Relaxed structures from a DFT study of the reaction Cr* + BCl3(g) → [1 B in Cr's place]* + CrCl3(g) at a top Cr atom (originally bonded to 5 O) on bare Cr2O3(01-12)

They can include metastable forms and reference structures, such as a clean host or a free molecule. Learned potentials proposed many of the starting structures, and made any amorphous part.

A slab (BCr59O90, net moment 3 μB), relaxed in r2SCAN+rVV10 with the first 40 atoms held:
150
Lattice="11.2224 0 0 0.7753 11.764 0 0 0 30" pbc="T T F"
O 6.699 0.381 6.001
O 8.781 2.297 6
O 2.366 2.734 6.001
O 4.447 4.649 6.001
O 9.254 5.087 6.001
O 11.336 7.002 6
O 4.92 7.439 6.001
O 7.002 9.354 6
O 11.809 9.793 6
O 2.668 11.708 6
Cr 8.528 0.431 6.454
Cr 0.94 1.505 6.454
Cr 4.194 2.784 6.455
Cr 7.828 3.858 6.454
Cr 11.083 5.137 6.454
Cr 3.494 6.21 6.454
Cr 6.749 7.489 6.454
Cr 10.383 8.564 6.454
Cr 2.415 9.842 6.454
Cr 6.048 10.916 6.454
O 10.481 0.625 7.013
O 4.371 0.895 7.015
O 6.147 2.977 7.014
O 11.26 3.249 7.014
O 1.813 5.33 7.013
O 6.926 5.601 7.015
O 8.702 7.683 7.013
O 2.592 7.954 7.014
O 4.368 10.035 7.013
O 9.481 10.307 7.014
Cr 6.224 1.165 7.738
Cr 9.699 2.325 7.737
Cr 1.89 3.519 7.738
Cr 5.364 4.678 7.737
Cr 8.779 5.871 7.738
Cr 1.031 7.031 7.737
Cr 4.445 8.223 7.737
Cr 7.92 9.383 7.737
Cr 11.334 10.577 7.737
Cr 3.585 11.736 7.737
O 8.145 1.103 8.206
O 1.71 1.55 8.209
O 3.811 3.458 8.21
O 8.593 3.902 8.21
O 10.702 5.799 8.212
O 4.27 6.254 8.205
O 6.364 8.163 8.201
O 11.155 8.606 8.2
O 2.033 10.514 8.206
O 6.822 10.962 8.208
O 5.56 1.523 9.579
O 10.354 1.958 9.573
O 1.228 3.859 9.587
O 6.004 4.326 9.591
O 8.108 6.214 9.575
O 1.685 6.641 9.551
O 3.798 8.578 9.563
O 8.572 9.028 9.57
O 10.672 10.923 9.579
O 4.246 11.375 9.572
Cr 8.823 0.729 10.002
Cr 1.028 1.905 10.011
Cr 4.49 3.094 10.018
Cr 7.894 4.263 10.01
Cr 11.371 5.414 9.999
Cr 3.592 6.627 9.992
Cr 7.036 7.791 9.986
Cr 10.464 8.971 9.987
Cr 2.727 10.139 10.001
Cr 6.141 11.331 10.01
O 1.132 0.08 10.699
O 2.901 2.171 10.702
O 8.014 2.437 10.7
O 9.79 4.511 10.697
O 3.663 4.803 10.711
O 5.457 6.879 10.698
O 10.552 7.127 10.67
O 1.123 9.225 10.664
O 6.256 9.502 10.694
O 8.016 11.588 10.703
Cr 1.18 7.403 11.306
Cr 3.013 0.341 11.388
Cr 6.418 1.534 11.398
Cr 9.89 2.683 11.385
Cr 2.096 3.857 11.403
Cr 5.52 5.069 11.445
Cr 8.986 6.2 11.384
Cr 4.676 8.586 11.408
Cr 8.118 9.772 11.398
Cr 11.55 10.921 11.386
O 3.086 7.45 11.739
O 4.905 0.288 11.82
O 9.7 0.73 11.798
O 0.565 2.633 11.826
O 5.339 3.099 11.831
O 7.445 5 11.824
O 7.937 7.805 11.761
O 10.048 9.657 11.803
O 3.594 10.162 11.806
O 1.029 5.446 11.862
O 5.431 8.259 13.148
O 2.334 0.7 13.185
O 7.095 1.145 13.186
O 9.203 3.042 13.185
O 2.744 3.493 13.219
O 4.775 5.418 13.212
O 9.66 5.86 13.193
O 0.74 7.621 13.195
O 7.45 10.095 13.221
O 1.018 10.505 13.201
Cr 7.278 8.124 13.486
Cr 9.018 1.079 13.615
Cr 2.664 7.102 13.573
Cr 10.786 9.213 13.591
Cr 2.936 10.51 13.644
Cr 1.217 2.24 13.67
Cr 4.68 3.466 13.677
Cr 8.117 4.629 13.665
Cr 11.554 5.694 13.658
Cr 6.342 11.644 13.67
O 9.092 8.388 14.21
O 9.935 10.984 14.197
O 7.345 6.351 14.316
O 2.995 8.741 14.326
O 10.87 1.303 14.364
O 4.766 1.605 14.402
O 6.534 3.722 14.385
O 0.396 3.913 14.406
O 4.782 10.717 14.4
O 1.905 5.918 14.747
Cr 4.763 8.719 14.826
Cr 6.699 1.81 14.945
Cr 5.611 5.524 14.914
Cr 11.794 11.204 14.948
Cr 3.097 0.693 14.951
Cr 9.948 3.063 14.955
Cr 2.376 4.095 15.015
Cr 9.219 6.604 14.99
Cr 8.447 10.205 15.026
O 8.537 1.827 15.368
O 2.132 2.234 15.412
O 4.206 4.269 15.411
O 9.058 4.671 15.39
O 2.408 11.251 15.38
O 7.303 11.665 15.381
O 11.417 9.287 15.461
O 5.094 7.166 15.591
B 10.314 8.776 16.192
O 10.209 7.393 16.312
O 9.329 9.636 16.588

A slab (BCr59O90, net moment 3 μB), relaxed in r2SCAN+rVV10 with the first 40 atoms held:
150
Lattice="11.2224 0 0 0.7753 11.764 0 0 0 30" pbc="T T F"
O 6.699 0.381 6.001
O 8.781 2.297 6
O 2.366 2.734 6.001
O 4.447 4.649 6.001
O 9.254 5.087 6.001
O 11.336 7.002 6
O 4.92 7.439 6.001
O 7.002 9.354 6
O 11.809 9.793 6
O 2.668 11.708 6
Cr 8.528 0.431 6.454
Cr 0.94 1.505 6.454
Cr 4.194 2.784 6.455
Cr 7.828 3.858 6.454
Cr 11.083 5.137 6.454
Cr 3.494 6.21 6.454
Cr 6.749 7.489 6.454
Cr 10.383 8.564 6.454
Cr 2.415 9.842 6.454
Cr 6.048 10.916 6.454
O 10.481 0.625 7.013
O 4.371 0.895 7.015
O 6.147 2.977 7.014
O 11.26 3.249 7.014
O 1.813 5.33 7.013
O 6.926 5.601 7.015
O 8.702 7.683 7.013
O 2.592 7.954 7.014
O 4.368 10.035 7.013
O 9.481 10.307 7.014
Cr 6.224 1.165 7.738
Cr 9.699 2.325 7.737
Cr 1.89 3.519 7.738
Cr 5.364 4.678 7.737
Cr 8.779 5.871 7.738
Cr 1.031 7.031 7.737
Cr 4.445 8.223 7.737
Cr 7.92 9.383 7.737
Cr 11.334 10.577 7.737
Cr 3.585 11.736 7.737
O 8.144 1.103 8.206
O 1.711 1.549 8.207
O 3.812 3.455 8.209
O 8.597 3.903 8.209
O 10.7 5.805 8.203
O 4.268 6.256 8.208
O 6.364 8.162 8.203
O 11.156 8.609 8.201
O 2.033 10.514 8.207
O 6.819 10.96 8.209
O 5.562 1.511 9.579
O 10.355 1.961 9.571
O 1.23 3.862 9.578
O 6.019 4.312 9.579
O 8.115 6.219 9.578
O 1.693 6.651 9.556
O 3.782 8.567 9.582
O 8.565 9.03 9.575
O 10.673 10.929 9.576
O 4.241 11.37 9.576
Cr 8.825 0.732 10.002
Cr 1.03 1.909 10.006
Cr 4.491 3.079 10.006
Cr 7.914 4.268 10.009
Cr 11.38 5.435 9.991
Cr 3.577 6.612 10.009
Cr 7.035 7.788 9.985
Cr 10.467 8.971 9.99
Cr 2.711 10.138 10.004
Cr 6.134 11.325 10.011
O 1.128 0.083 10.698
O 2.904 2.164 10.693
O 8.017 2.44 10.699
O 9.796 4.521 10.688
O 3.685 4.786 10.7
O 5.462 6.873 10.702
O 10.56 7.134 10.653
O 1.12 9.23 10.684
O 6.232 9.493 10.698
O 8.013 11.584 10.7
Cr 3.004 0.338 11.39
Cr 6.427 1.525 11.391
Cr 9.899 2.697 11.377
Cr 2.101 3.865 11.387
Cr 5.558 5.043 11.392
Cr 9.011 6.211 11.391
Cr 1.196 7.406 11.379
Cr 4.642 8.574 11.394
Cr 8.097 9.775 11.395
Cr 11.542 10.928 11.385
O 4.902 0.289 11.826
O 9.701 0.746 11.798
O 0.569 2.646 11.814
O 5.359 3.089 11.816
O 7.463 5.003 11.828
O 1.014 5.443 11.809
O 3.112 7.34 11.817
O 7.929 7.806 11.768
O 10.014 9.688 11.79
O 3.58 10.15 11.812
O 11.716 7.718 13.098
O 2.306 0.697 13.183
O 7.097 1.152 13.191
O 9.228 3.079 13.177
O 2.788 3.459 13.174
O 4.856 5.395 13.185
O 9.678 5.877 13.208
O 5.332 8.205 13.207
O 7.402 10.082 13.227
O 0.991 10.519 13.203
Cr 7.261 8.11 13.483
Cr 9.028 1.121 13.615
Cr 0.457 5.857 13.594
Cr 10.718 9.241 13.573
Cr 2.896 10.484 13.643
Cr 1.222 2.279 13.661
Cr 4.705 3.417 13.661
Cr 8.151 4.651 13.667
Cr 3.685 6.954 13.666
Cr 6.341 11.663 13.673
O 9.034 8.409 14.217
O 9.902 11.04 14.205
O 2.208 5.958 14.319
O 3.014 8.69 14.288
O 10.879 1.342 14.356
O 4.772 1.602 14.407
O 6.566 3.715 14.382
O 0.448 4.021 14.384
O 7.332 6.376 14.354
O 4.768 10.753 14.417
Cr 3.059 0.728 14.946
Cr 9.999 3.119 14.935
Cr 2.407 4.163 14.914
Cr 5.64 5.446 14.923
Cr 4.707 8.857 14.887
Cr 11.772 11.229 14.939
Cr 6.724 1.818 14.955
Cr 9.234 6.615 14.984
Cr 8.442 10.225 15.034
O 8.563 1.877 15.363
O 2.121 2.285 15.395
O 4.238 4.22 15.386
O 9.073 4.696 15.401
O 4.731 7.042 15.416
O 2.391 11.259 15.376
O 7.303 11.677 15.395
O 11.388 9.334 15.462
B 10.31 8.797 16.19
O 10.231 7.414 16.302
O 9.297 9.634 16.59

A slab (BCr59O90, net moment 3 μB), relaxed in r2SCAN+rVV10 with the first 40 atoms held:
150
Lattice="11.2224 0 0 0.7753 11.764 0 0 0 30" pbc="T T F"
O 6.699 0.381 6.001
O 8.781 2.297 6
O 2.366 2.734 6.001
O 4.447 4.649 6.001
O 9.254 5.087 6.001
O 11.336 7.002 6
O 4.92 7.439 6.001
O 7.002 9.354 6
O 11.809 9.793 6
O 2.668 11.708 6
Cr 8.528 0.431 6.454
Cr 0.94 1.505 6.454
Cr 4.194 2.784 6.455
Cr 7.828 3.858 6.454
Cr 11.083 5.137 6.454
Cr 3.494 6.21 6.454
Cr 6.749 7.489 6.454
Cr 10.383 8.564 6.454
Cr 2.415 9.842 6.454
Cr 6.048 10.916 6.454
O 10.481 0.625 7.013
O 4.371 0.895 7.015
O 6.147 2.977 7.014
O 11.26 3.249 7.014
O 1.813 5.33 7.013
O 6.926 5.601 7.015
O 8.702 7.683 7.013
O 2.592 7.954 7.014
O 4.368 10.035 7.013
O 9.481 10.307 7.014
Cr 6.224 1.165 7.738
Cr 9.699 2.325 7.737
Cr 1.89 3.519 7.738
Cr 5.364 4.678 7.737
Cr 8.779 5.871 7.738
Cr 1.031 7.031 7.737
Cr 4.445 8.223 7.737
Cr 7.92 9.383 7.737
Cr 11.334 10.577 7.737
Cr 3.585 11.736 7.737
O 8.144 1.104 8.206
O 1.712 1.551 8.207
O 3.81 3.456 8.206
O 8.599 3.903 8.207
O 10.701 5.804 8.209
O 4.265 6.256 8.208
O 6.368 8.159 8.211
O 11.156 8.609 8.201
O 2.032 10.514 8.206
O 6.82 10.96 8.207
O 5.557 1.51 9.574
O 10.351 1.961 9.571
O 1.221 3.873 9.577
O 6.013 4.311 9.576
O 8.116 6.216 9.583
O 1.685 6.652 9.562
O 3.781 8.572 9.574
O 8.571 9.016 9.574
O 10.672 10.932 9.567
O 4.242 11.373 9.573
Cr 8.82 0.731 9.999
Cr 1.03 1.924 10.004
Cr 4.482 3.081 10.004
Cr 7.91 4.265 10.001
Cr 11.374 5.441 10.014
Cr 3.571 6.619 10.012
Cr 7.042 7.781 10.007
Cr 10.474 8.97 9.985
Cr 2.717 10.14 10.001
Cr 6.134 11.32 10.004
O 1.132 0.093 10.683
O 2.895 2.176 10.696
O 8.011 2.436 10.691
O 9.785 4.522 10.699
O 3.672 4.789 10.695
O 5.457 6.87 10.699
O 10.547 7.143 10.662
O 1.12 9.24 10.675
O 6.24 9.492 10.7
O 8.013 11.575 10.689
Cr 3.001 0.345 11.39
Cr 6.425 1.521 11.377
Cr 9.891 2.694 11.373
Cr 2.08 3.893 11.394
Cr 5.536 5.044 11.392
Cr 8.989 6.226 11.396
Cr 1.196 7.411 11.381
Cr 4.643 8.574 11.386
Cr 8.108 9.751 11.373
Cr 11.553 10.951 11.354
O 4.903 0.285 11.817
O 9.697 0.739 11.801
O 0.557 2.653 11.813
O 5.351 3.083 11.806
O 7.446 4.993 11.81
O 3.107 7.364 11.811
O 7.925 7.8 11.834
O 10.011 9.721 11.783
O 3.587 10.156 11.807
O 1.001 5.465 11.853
O 11.698 7.786 13.077
O 2.311 0.714 13.179
O 7.111 1.132 13.171
O 9.207 3.04 13.174
O 2.762 3.474 13.171
O 4.83 5.388 13.178
O 9.648 5.866 13.227
O 5.362 8.212 13.17
O 7.474 10.071 13.204
O 1.02 10.581 13.174
Cr 10.778 9.376 13.509
Cr 9.025 1.073 13.632
Cr 4.676 3.42 13.641
Cr 8.082 4.587 13.614
Cr 7.19 8.125 13.638
Cr 6.335 11.668 13.649
Cr 1.224 2.294 13.655
Cr 0.425 5.936 13.696
Cr 3.675 6.999 13.697
Cr 2.948 10.458 13.655
O 6.534 3.68 14.346
O 2.215 5.976 14.335
O 7.285 6.301 14.33
O 9.905 11.027 14.333
O 10.888 1.324 14.355
O 4.776 1.6 14.372
O 0.415 4.034 14.399
O 3.118 8.725 14.359
O 4.786 10.768 14.386
O 9.391 8.392 14.711
Cr 3.074 0.738 14.932
Cr 6.725 1.808 14.919
Cr 9.994 3.076 14.92
Cr 2.383 4.184 14.911
Cr 5.597 5.431 14.925
Cr 4.946 8.856 14.923
Cr 11.832 11.256 14.929
Cr 9.12 6.387 14.97
Cr 8.233 10.168 14.966
O 8.562 1.843 15.371
O 2.112 2.287 15.386
O 4.211 4.194 15.382
O 8.958 4.581 15.404
O 4.697 6.997 15.386
B 10.734 8.153 15.39
O 6.854 8.892 15.385
O 2.412 11.278 15.39
O 7.264 11.697 15.384
O 11.486 9.249 15.455
O 10.921 6.82 15.577

A slab (BCr59O90, net moment 3 μB), relaxed in r2SCAN+rVV10 with the first 40 atoms held:
150
Lattice="11.2224 0 0 0.7753 11.764 0 0 0 30" pbc="T T F"
O 6.699 0.381 6.001
O 8.781 2.297 6
O 2.366 2.734 6.001
O 4.447 4.649 6.001
O 9.254 5.087 6.001
O 11.336 7.002 6
O 4.92 7.439 6.001
O 7.002 9.354 6
O 11.809 9.793 6
O 2.668 11.708 6
Cr 8.528 0.431 6.454
Cr 0.94 1.505 6.454
Cr 4.194 2.784 6.455
Cr 7.828 3.858 6.454
Cr 11.083 5.137 6.454
Cr 3.494 6.21 6.454
Cr 6.749 7.489 6.454
Cr 10.383 8.564 6.454
Cr 2.415 9.842 6.454
Cr 6.048 10.916 6.454
O 10.481 0.625 7.013
O 4.371 0.895 7.015
O 6.147 2.977 7.014
O 11.26 3.249 7.014
O 1.813 5.33 7.013
O 6.926 5.601 7.015
O 8.702 7.683 7.013
O 2.592 7.954 7.014
O 4.368 10.035 7.013
O 9.481 10.307 7.014
Cr 6.224 1.165 7.738
Cr 9.699 2.325 7.737
Cr 1.89 3.519 7.738
Cr 5.364 4.678 7.737
Cr 8.779 5.871 7.738
Cr 1.031 7.031 7.737
Cr 4.445 8.223 7.737
Cr 7.92 9.383 7.737
Cr 11.334 10.577 7.737
Cr 3.585 11.736 7.737
O 8.145 1.104 8.206
O 1.712 1.551 8.206
O 3.81 3.456 8.206
O 8.601 3.903 8.207
O 10.702 5.81 8.212
O 4.262 6.254 8.207
O 6.365 8.159 8.204
O 11.156 8.606 8.204
O 2.031 10.512 8.206
O 6.821 10.96 8.205
O 5.56 1.51 9.571
O 10.354 1.958 9.572
O 1.227 3.875 9.578
O 6.023 4.309 9.571
O 8.122 6.215 9.58
O 1.671 6.684 9.608
O 3.778 8.566 9.571
O 8.571 9.012 9.566
O 10.671 10.928 9.562
O 4.237 11.364 9.569
Cr 8.821 0.73 10.001
Cr 1.031 1.918 10.003
Cr 4.492 3.079 10.002
Cr 7.918 4.263 10.006
Cr 11.376 5.437 10.016
Cr 3.58 6.616 10.011
Cr 7.039 7.776 9.999
Cr 10.469 8.971 9.989
Cr 2.712 10.132 10.002
Cr 6.131 11.322 9.999
O 1.129 0.086 10.683
O 2.904 2.163 10.686
O 8.02 2.436 10.695
O 9.795 4.519 10.698
O 3.685 4.786 10.696
O 5.456 6.863 10.689
O 10.573 7.157 10.724
O 1.116 9.225 10.7
O 6.226 9.489 10.682
O 8.009 11.576 10.681
Cr 3.001 0.335 11.384
Cr 6.431 1.519 11.379
Cr 9.9 2.691 11.38
Cr 2.106 3.867 11.389
Cr 5.558 5.04 11.39
Cr 8.989 6.228 11.393
Cr 1.222 7.408 11.417
Cr 4.649 8.569 11.388
Cr 8.082 9.75 11.362
Cr 11.544 10.954 11.358
O 4.9 0.29 11.808
O 9.694 0.74 11.809
O 0.571 2.64 11.816
O 5.366 3.083 11.802
O 7.464 4.993 11.819
O 1.03 5.446 11.82
O 3.112 7.351 11.81
O 7.909 7.794 11.801
O 9.981 9.745 11.765
O 3.582 10.143 11.799
O 2.313 0.677 13.175
O 7.113 1.143 13.175
O 9.231 3.045 13.185
O 2.791 3.434 13.166
O 4.874 5.383 13.177
O 9.7 5.856 13.186
O 5.343 8.183 13.16
O 7.419 10.109 13.167
O 0.977 10.556 13.159
O 0.552 7.788 13.358
Cr 10.592 9.424 13.545
Cr 4.711 3.422 13.642
Cr 8.132 4.618 13.642
Cr 7.233 8.143 13.636
Cr 2.928 10.43 13.643
Cr 6.323 11.681 13.646
Cr 9.027 1.087 13.651
Cr 1.239 2.25 13.658
Cr 0.454 5.765 13.663
Cr 3.718 6.977 13.68
O 2.261 5.912 14.291
O 9.101 8.42 14.318
O 10.889 1.307 14.379
O 4.772 1.608 14.372
O 6.576 3.693 14.358
O 0.455 3.965 14.391
O 7.356 6.323 14.362
O 3.078 8.682 14.351
O 4.774 10.748 14.357
O 9.879 11.038 14.377
B 11.671 7.918 14.816
Cr 3.089 0.708 14.924
Cr 6.723 1.812 14.927
Cr 10 3.088 14.94
Cr 2.435 4.139 14.911
Cr 5.651 5.439 14.926
Cr 9.245 6.533 14.903
Cr 4.929 8.846 14.906
Cr 8.176 10.146 14.929
Cr 11.855 11.212 14.91
O 11.563 9.177 15.298
O 8.559 1.87 15.382
O 2.139 2.255 15.39
O 4.256 4.189 15.383
O 9.072 4.671 15.384
O 11.169 6.76 15.37
O 4.709 6.984 15.379
O 6.799 8.908 15.383
O 2.426 11.244 15.382
O 7.24 11.71 15.385
